Relaxed point defects in Lu2ZrO5 (Cmcm)

Each is one defect in a periodic cell, named by the atoms that it adds and removes. Nearby atoms may have rearranged, and its site needn't be the most stable one. Unless it was free, the lattice is the bulk crystal's, which may come from another functional.

One interstitial K atom (KLu20O50Zr10, net moment 1 μB), relaxed in r2SCAN with the lattice free:
81
Lattice="-0.0002 0 10.804 -0.0003 -10.9353 0 10.198 16.4033 -0.0002" pbc="T T T"
Lu 2.038 -3.956 0.692
Lu 4.079 1.531 0.699
Lu 6.131 7.015 0.71
Lu 10.196 7.003 0.689
Lu 8.154 12.473 0.714
O 0.006 -3.23 0.91
O 4.075 -3.235 0.903
O 2.04 2.239 0.881
O 6.117 2.255 0.916
O 8.164 7.719 0.906
O 2.049 -6.008 1.265
O 4.107 -0.527 1.298
O 6.131 4.97 1.299
O 8.135 10.418 1.292
O 10.194 15.882 1.283
O 0.006 -8.134 2.704
Zr 2.04 -7.424 2.704
O 2.042 -2.676 2.704
Zr 0.006 -1.965 2.704
Zr 4.077 -1.977 2.704
O 4.069 2.81 2.704
O 8.166 2.816 2.704
Zr 6.114 3.504 2.704
O 6.118 8.266 2.704
Zr 8.163 8.969 2.704
O 2.043 -6.008 4.143
O 4.101 -0.527 4.109
O 6.124 4.97 4.109
O 8.132 10.418 4.116
O 10.189 15.882 4.124
O 0.006 -3.229 4.498
O 4.075 -3.235 4.504
O 2.04 2.239 4.527
O 6.117 2.255 4.491
O 8.164 7.719 4.501
Lu 2.038 -3.956 4.715
Lu 4.079 1.531 4.709
Lu 6.131 7.015 4.697
Lu 10.196 7.003 4.717
Lu 8.154 12.473 4.694
Lu 4.109 -1.546 6.042
Lu 2.062 -7.048 6.143
Lu 6.136 3.996 6.07
Lu 8.149 9.443 6.083
Lu 10.148 14.846 6.058
O 2.034 -2.219 6.305
O 4.129 3.201 6.318
O 8.146 3.219 6.257
O 6.122 8.71 6.276
O 10.174 8.702 6.287
O 4.001 0.51 6.644
O 2.054 -4.958 6.68
O 6.124 6.041 6.675
O 10.181 5.995 6.692
O 8.248 11.485 6.652
Zr 2.017 -3.538 8.106
O 0.008 -2.77 8.106
O 4.063 -2.768 8.106
K 2.039 -0.155 8.106
Zr 4.388 1.956 8.106
O 1.944 2.649 8.106
O 6.216 2.964 8.106
Zr 6.093 7.471 8.106
Zr 10.109 7.521 8.106
O 8.115 8.216 8.106
Zr 8.092 12.894 8.106
O 2.048 -4.959 9.531
O 6.118 6.041 9.537
O 10.179 5.995 9.518
O 3.998 0.511 9.568
O 8.247 11.485 9.559
O 2.034 -2.219 9.907
O 4.129 3.201 9.894
O 6.122 8.71 9.935
O 10.174 8.702 9.924
O 8.146 3.22 9.955
Lu 2.062 -7.048 10.069
Lu 6.137 3.996 10.141
Lu 8.149 9.443 10.129
Lu 4.109 -1.546 10.169
Lu 10.148 14.846 10.153
